Relaxed structures: P6/mmm MgB2(10-11) on Fm-3m Co(110)

4 cells of MgB2(10-11) on 6 of Co(110), with [1-210] along [1-1-1]; the film is strained by −1.1% and −2.2% in the plane and +0.9% along its normal. The learned potential PET-MAD placed the film on the substrate, for up to three pairs of terminations. DFT then relaxed up to 6 Å on each side of the interface, with the rest of the substrate held and the rest of the film rigid, and the same atoms of each slab alone.

The interface (48 B, 60 Co and 24 Mg atoms), relaxed in r2SCAN+rVV10:
132
Lattice="4.953 3.5023 0 -4.953 7.0045 0 0 0 38.4" pbc="T T F"
Co -1.238 1.751 7.326
Co 1.238 1.751 7.326
Co -3.715 5.253 7.326
Co -1.238 5.253 7.326
Co 1.238 5.253 7.326
Co -1.238 8.756 7.326
Co 0 0 8.564
Co -2.477 3.502 8.564
Co 0 3.502 8.564
Co 2.477 3.502 8.564
Co -2.477 7.005 8.564
Co 0 7.005 8.564
Co -1.238 1.751 9.802
Co 1.238 1.751 9.802
Co -3.715 5.253 9.802
Co -1.238 5.253 9.802
Co 1.238 5.253 9.802
Co -1.238 8.756 9.802
Co 0 0 11.04
Co -2.476 3.502 11.04
Co 0 3.502 11.04
Co 2.477 3.502 11.04
Co -2.477 7.005 11.04
Co 0 7.005 11.04
Co -1.238 1.751 12.279
Co 1.238 1.751 12.279
Co -3.715 5.253 12.279
Co -1.238 5.253 12.279
Co 1.238 5.253 12.279
Co -1.238 8.756 12.279
Co -2.453 3.523 13.521
Co 0.013 3.502 13.522
Co 2.493 3.492 13.502
Co -4.938 6.997 13.53
Co -2.455 7.006 13.529
Co 0.033 7.013 13.534
Co 1.28 5.256 14.712
Co -1.182 8.731 14.742
Co -1.208 1.738 14.773
Co 1.261 1.743 14.756
Co -3.658 5.273 14.793
Co -1.188 5.296 14.773
Co 2.544 3.43 15.912
Co -2.389 3.532 15.945
Co 0.042 3.517 15.981
Co -4.886 6.997 16.004
Co -2.438 7.043 16.009
Co 0.113 7.036 16.036
Co 1.421 5.206 17.061
Co -1.156 1.7 17.241
Co -1.074 8.755 17.193
Co 1.211 1.746 17.256
Co -3.584 5.306 17.318
Co -1.174 5.43 17.262
Co 2.512 3.421 18.291
Co -2.253 3.548 18.305
Co 0.068 3.694 18.381
Co -2.27 7.423 18.578
Co 0.018 10.428 18.556
Co 0.462 6.349 18.728
B 3.476 2.519 19.844
B -0.281 5.052 19.998
B -3.839 7.691 19.979
B 2.074 6.868 20.124
Mg 3.545 5.005 20.187
Mg -2.613 5.713 20.324
Mg 1.165 3.151 20.507
Mg -0.214 7.705 20.522
B -1.256 3.824 20.555
B 0.033 10.002 20.639
B 1.166 5.634 20.7
B -2.413 8.215 20.65
B -0.641 2.984 22.087
B 1.826 4.769 22.126
B -1.855 7.427 22.148
B 0.631 9.2 22.101
Mg 0.761 1.069 22.503
Mg 3.251 2.834 22.51
Mg -0.496 5.433 22.523
Mg 1.994 7.201 22.539
B 0.892 3.471 22.825
B 3.376 5.234 22.806
B -2.796 6.128 22.843
B -0.337 7.878 22.864
B -2.202 5.279 24.25
B 1.5 2.641 24.255
B 3.976 4.393 24.251
B 0.275 7.037 24.266
Mg -0.817 3.3 24.626
Mg 1.659 5.051 24.631
Mg -2.053 7.69 24.634
Mg 0.427 9.443 24.636
B 0.574 1.339 24.995
B 3.051 3.09 24.995
B -0.664 5.716 24.995
B 1.812 7.468 24.995
B -0.058 4.86 26.416
B 2.419 6.611 26.416
B -3.772 7.487 26.416
B -1.296 9.238 26.416
Mg 1.329 2.897 26.746
Mg 3.805 4.648 26.746
Mg -2.386 5.523 26.746
Mg 0.091 7.274 26.746
B -0.991 3.552 27.114
B 1.485 5.303 27.114
B -2.229 7.93 27.114
B 0.247 9.681 27.114
B -0.392 2.704 28.555
B 2.084 4.455 28.555
B -1.63 7.082 28.555
B 0.846 8.833 28.555
Mg 0.99 0.75 28.8
Mg 3.466 2.501 28.8
Mg -0.248 5.128 28.8
Mg 2.228 6.879 28.8
B 1.114 3.201 29.24
B 3.59 4.952 29.24
B -2.601 5.827 29.24
B -0.124 7.579 29.24
B 1.722 2.342 30.814
B 4.199 4.093 30.814
B -1.992 4.969 30.814
B 0.484 6.72 30.814
Mg -0.614 3.017 31.046
Mg 1.862 4.768 31.046
Mg -1.853 7.395 31.046
Mg 0.624 9.146 31.046
B 0.751 1.091 31.172
B 3.227 2.842 31.172
B -0.487 5.469 31.172
B 1.989 7.22 31.172

The strained slab of P6/mmm MgB2(10-11) alone (48 B and 24 Mg atoms), relaxed in r2SCAN+rVV10:
72
Lattice="4.953 3.5023 0 -4.953 7.0045 0 0 0 24" pbc="T T F"
B -0.126 5.045 6.457
B 2.35 6.796 6.457
B -3.841 7.671 6.457
B -1.364 9.423 6.457
Mg 1.23 3.126 6.631
Mg 3.707 4.878 6.632
Mg -2.485 5.753 6.632
Mg -0.008 7.504 6.631
B -1.115 3.817 6.81
B 1.361 5.568 6.809
B -2.353 8.195 6.808
B 0.123 9.946 6.811
B -0.524 2.98 8.445
B 1.953 4.731 8.445
B -1.762 7.358 8.445
B 0.715 9.109 8.445
Mg 0.84 1.052 8.867
Mg 3.316 2.803 8.867
Mg -0.399 5.43 8.867
Mg 2.078 7.181 8.867
B 0.981 3.479 9.102
B 3.457 5.23 9.102
B -2.734 6.106 9.102
B -0.257 7.857 9.102
B 1.587 2.622 10.575
B 4.064 4.373 10.575
B -2.127 5.249 10.575
B 0.349 7 10.575
Mg -0.739 3.285 10.944
Mg 1.737 5.036 10.944
Mg -1.978 7.663 10.944
Mg 0.499 9.414 10.944
B 0.648 1.323 11.292
B 3.125 3.074 11.292
B -0.59 5.7 11.292
B 1.887 7.451 11.292
B 0.016 4.844 12.712
B 2.493 6.595 12.712
B -3.698 7.471 12.712
B -1.222 9.222 12.712
Mg 1.403 2.881 13.043
Mg 3.88 4.632 13.043
Mg -2.312 5.507 13.043
Mg 0.165 7.258 13.043
B -0.917 3.536 13.411
B 1.56 5.287 13.411
B -2.155 7.914 13.411
B 0.321 9.665 13.411
B -0.318 2.688 14.851
B 2.159 4.439 14.851
B -1.556 7.066 14.851
B 0.92 8.817 14.851
Mg -0.174 5.111 15.097
Mg 2.302 6.862 15.097
Mg -3.889 7.738 15.097
Mg -1.412 9.489 15.097
B 1.188 3.185 15.537
B 3.665 4.936 15.537
B -2.527 5.811 15.537
B -0.05 7.562 15.537
B 1.797 2.326 17.111
B 4.273 4.077 17.111
B -1.918 4.953 17.111
B 0.558 6.704 17.111
Mg -0.54 3.001 17.343
Mg 1.936 4.752 17.343
Mg -1.778 7.379 17.343
Mg 0.698 9.13 17.343
B 0.825 1.075 17.468
B 3.301 2.826 17.468
B -0.413 5.453 17.468
B 2.063 7.204 17.468
